Relaxed structures: Fm-3m Al(110) on P21/c LaVO4(001)

9 cells of Al(110) on 2 of LaVO4(001), with [1-11] along [100]; the film is strained by −0.7% and −2.6% in the plane and +1.9% along its normal. The learned potential PET-MAD placed the film on the substrate, for up to three pairs of terminations. DFT then relaxed up to 6 Å on each side of the interface, with the rest of the substrate held and the rest of the film rigid, and the same atoms of each slab alone.

The interface (Al81La24O96V24), relaxed in r2SCAN+rVV10:
225
Lattice="6.707 0 0 0 14.5158 0 0 0 46.08" pbc="T T F"
O 3.799 4.621 6.587
O 3.799 11.879 6.587
O 3.355 1.456 7.18
O 3.355 8.714 7.18
O 1.444 6.176 7.258
O 1.444 13.434 7.258
V 2.485 4.872 7.623
V 2.485 12.13 7.623
O 1.301 3.582 7.811
O 1.301 10.84 7.811
La 5.758 4.83 7.998
O 5.638 7.222 8.038
La 5.758 12.088 7.998
O 5.638 14.48 8.038
La 1.194 1.166 8.347
La 1.194 8.424 8.347
V 4.459 1.186 8.382
V 4.459 8.444 8.382
O 5.48 2.527 8.779
O 5.48 9.785 8.779
O 3.42 5.187 9.042
O 3.42 12.445 9.042
O 3.435 0.877 9.723
O 3.435 8.135 9.723
O 1.069 6.583 10.002
O 1.069 13.841 10.002
O 5.733 4.795 10.529
O 5.733 12.053 10.529
O 0.88 2.116 10.582
O 0.88 9.374 10.582
V 6.675 6.089 11.178
V 6.675 13.347 11.178
La 3.283 6.136 11.271
La 3.283 13.394 11.271
O 3.135 3.654 11.512
O 3.135 10.912 11.512
O 5.528 0.034 11.593
O 5.528 7.292 11.593
La 5.341 2.502 11.67
La 5.341 9.759 11.67
V 1.964 2.448 11.856
V 1.964 9.706 11.856
O 2.899 1.128 12.421
O 1.052 5.652 12.397
O 2.899 8.386 12.421
O 1.052 12.91 12.397
O 0.87 2.857 13.081
O 0.87 10.115 13.081
O 5.294 4.401 13.301
O 5.294 11.659 13.301
O 5.112 1.606 13.985
O 3.265 6.13 13.961
O 5.112 8.864 13.985
O 3.265 13.388 13.961
V 4.216 4.827 14.543
V 4.216 12.085 14.543
La 0.826 4.766 14.704
La 0.826 12.023 14.704
O 0.661 7.24 14.847
O 0.661 14.497 14.847
O 3.056 3.611 14.925
O 3.056 10.869 14.925
La 2.89 1.137 15.068
La 2.89 8.395 15.068
V 6.207 1.198 15.229
V 6.207 8.456 15.229
O 0.452 2.501 15.811
O 5.312 5.235 15.787
O 0.452 9.759 15.811
O 5.312 12.493 15.787
O 5.13 0.772 16.471
O 5.13 8.03 16.471
O 2.847 6.486 16.691
O 2.847 13.744 16.691
O 2.665 2.023 17.375
O 0.817 4.757 17.351
O 2.665 9.281 17.375
O 0.817 12.015 17.351
V 1.769 6.06 17.933
V 1.769 13.318 17.933
La 5.086 6.121 18.093
La 5.086 13.379 18.093
O 4.921 3.647 18.236
O 4.921 10.905 18.236
O 0.608 0.018 18.314
O 0.608 7.276 18.314
La 0.443 2.492 18.457
La 0.443 9.75 18.457
V 3.76 2.431 18.618
V 3.76 9.689 18.618
O 4.712 1.128 19.2
O 2.865 5.652 19.176
O 4.712 8.386 19.2
O 2.865 12.91 19.176
O 2.682 2.857 19.86
O 2.682 10.115 19.86
O 0.4 4.401 20.08
O 0.4 11.659 20.08
O 5.077 6.13 20.74
O 5.077 13.388 20.74
O 0.217 1.606 20.764
O 0.217 8.864 20.764
V 6.052 4.847 21.32
V 6.054 12.098 21.326
La 2.682 4.807 21.467
La 2.699 12.076 21.457
O 2.45 0.015 21.66
O 2.479 7.316 21.7
O 4.9 10.884 21.69
La 4.681 1.117 21.848
O 4.909 3.626 21.755
La 4.712 8.391 21.811
V 1.267 1.216 22.032
V 1.318 8.548 22.028
O 0.503 5.351 22.476
O 2.192 2.556 22.594
O 2.243 9.893 22.583
O 0.47 12.506 22.57
O 0.154 0.805 23.275
O 0.263 8.191 23.347
O 4.715 6.385 23.444
O 4.552 13.526 23.465
O 4.468 9.223 24.034
O 4.361 1.803 24.168
O 2.598 4.798 24.248
O 2.515 12.066 24.627
O 6.624 3.692 24.669
La 0.298 6.108 24.729
V 3.662 6.074 24.746
La 0.126 13.293 24.809
V 3.481 13.481 24.808
O 2.203 0.123 25.002
O 0.019 10.829 25.021
La 2.114 2.532 25.102
O 2.528 7.318 25.075
La 2.327 9.715 25.139
V 5.674 9.482 25.242
V 5.442 2.577 25.256
O 4.863 5.768 26.015
O 6.67 8.218 26.125
O 4.595 13.515 26.177
O 6.508 1.591 26.271
O 4.182 3.233 26.332
O 4.479 9.747 26.517
Al 4.434 4.654 27.444
Al 0.005 7.657 27.909
Al 0.07 2.28 27.994
Al 4.533 13.814 27.987
Al 2.1 5.875 28.118
Al 4.409 9.206 28.231
Al 2.349 0.907 28.303
Al 0.046 12.28 28.297
Al 2.175 10.735 28.363
Al 6.542 4.835 29.127
Al 2.265 3.432 29.38
Al 4.486 6.685 29.395
Al 4.538 1.84 29.511
Al 2.203 8.246 29.484
Al 0.007 0.139 29.59
Al 6.668 9.836 29.619
Al 4.481 11.536 29.626
Al 2.292 13.112 29.626
Al 0.047 2.67 30.925
Al 4.482 4.246 30.885
Al 2.206 5.796 30.88
Al 6.682 7.352 30.912
Al 2.268 1.034 31.018
Al 4.448 9.018 31.028
Al 4.495 13.944 31.023
Al 2.237 10.65 31.064
Al 0.02 12.289 31.061
Al 0.021 0.215 32.429
Al 4.495 1.841 32.403
Al 2.259 3.441 32.384
Al 0.01 5.026 32.39
Al 4.46 6.609 32.388
Al 2.223 8.207 32.396
Al 0.002 9.834 32.427
Al 4.487 11.478 32.442
Al 2.251 13.104 32.441
Al 2.248 0.994 33.869
Al 0.013 2.607 33.869
Al 4.484 4.219 33.869
Al 2.248 5.832 33.869
Al 0.013 7.445 33.869
Al 4.484 9.058 33.869
Al 2.248 10.671 33.869
Al 0.013 12.284 33.869
Al 4.484 13.897 33.869
Al 0.015 0.185 35.325
Al 4.486 1.798 35.325
Al 2.25 3.411 35.325
Al 0.015 5.023 35.325
Al 4.486 6.636 35.325
Al 2.25 8.249 35.325
Al 0.015 9.862 35.325
Al 4.486 11.475 35.325
Al 2.25 13.088 35.325
Al 2.254 0.991 36.724
Al 0.018 2.604 36.724
Al 4.49 4.217 36.724
Al 2.254 5.83 36.724
Al 0.018 7.443 36.724
Al 4.49 9.056 36.724
Al 2.254 10.669 36.724
Al 0.018 12.282 36.724
Al 4.49 13.894 36.724
Al 0.019 0.183 38.198
Al 4.491 1.796 38.198
Al 2.255 3.409 38.198
Al 0.019 5.022 38.198
Al 4.491 6.635 38.198
Al 2.255 8.248 38.198
Al 0.019 9.86 38.198
Al 4.491 11.473 38.198
Al 2.255 13.086 38.198
Al 2.258 0.99 39.562
Al 0.022 2.602 39.562
Al 4.494 4.215 39.562
Al 2.258 5.828 39.562
Al 0.022 7.441 39.562
Al 4.494 9.054 39.562
Al 2.258 10.667 39.562
Al 0.022 12.28 39.562
Al 4.494 13.892 39.562

The strained slab of Fm-3m Al(110) alone (Al81), relaxed in r2SCAN+rVV10:
81
Lattice="6.707 0 0 0 14.5158 0 0 0 25.6" pbc="T T F"
Al 2.258 1 7.112
Al 0.022 2.613 7.112
Al 4.494 4.226 7.112
Al 2.258 5.839 7.112
Al 0.022 7.452 7.112
Al 4.493 9.065 7.112
Al 2.258 10.677 7.112
Al 0.022 12.29 7.112
Al 4.493 13.903 7.112
Al 0.022 0.194 8.478
Al 4.493 1.807 8.478
Al 2.257 3.42 8.478
Al 0.022 5.033 8.478
Al 4.493 6.646 8.478
Al 2.257 8.259 8.478
Al 0.021 9.872 8.478
Al 4.493 11.484 8.478
Al 2.257 13.097 8.478
Al 2.256 1.002 9.924
Al 0.02 2.615 9.924
Al 4.492 4.228 9.924
Al 2.256 5.841 9.924
Al 0.02 7.454 9.924
Al 4.491 9.066 9.924
Al 2.256 10.679 9.924
Al 0.02 12.292 9.924
Al 4.491 13.905 9.924
Al 0.019 0.197 11.346
Al 4.49 1.81 11.346
Al 2.254 3.422 11.346
Al 0.019 5.035 11.346
Al 4.49 6.648 11.346
Al 2.254 8.261 11.346
Al 0.019 9.874 11.346
Al 4.49 11.487 11.346
Al 2.254 13.1 11.346
Al 2.252 1.005 12.796
Al 0.016 2.618 12.796
Al 4.488 4.231 12.796
Al 2.252 5.844 12.796
Al 0.016 7.457 12.796
Al 4.488 9.069 12.796
Al 2.252 10.682 12.796
Al 0.016 12.295 12.796
Al 4.488 13.908 12.796
Al 0.018 0.196 14.253
Al 4.49 1.809 14.253
Al 2.254 3.422 14.253
Al 0.018 5.035 14.253
Al 4.49 6.648 14.253
Al 2.254 8.261 14.253
Al 0.018 9.873 14.253
Al 4.49 11.486 14.253
Al 2.254 13.099 14.253
Al 2.258 1.003 15.652
Al 0.022 2.616 15.652
Al 4.494 4.229 15.652
Al 2.258 5.841 15.652
Al 0.022 7.454 15.652
Al 4.494 9.067 15.652
Al 2.258 10.68 15.652
Al 0.022 12.293 15.652
Al 4.494 13.906 15.652
Al 0.023 0.195 17.126
Al 4.495 1.807 17.126
Al 2.259 3.42 17.126
Al 0.023 5.033 17.126
Al 4.495 6.646 17.126
Al 2.259 8.259 17.126
Al 0.023 9.872 17.126
Al 4.495 11.485 17.126
Al 2.259 13.097 17.126
Al 2.262 1.001 18.489
Al 0.026 2.614 18.489
Al 4.498 4.227 18.489
Al 2.262 5.839 18.489
Al 0.026 7.452 18.489
Al 4.498 9.065 18.489
Al 2.262 10.678 18.489
Al 0.026 12.291 18.489
Al 4.498 13.904 18.489
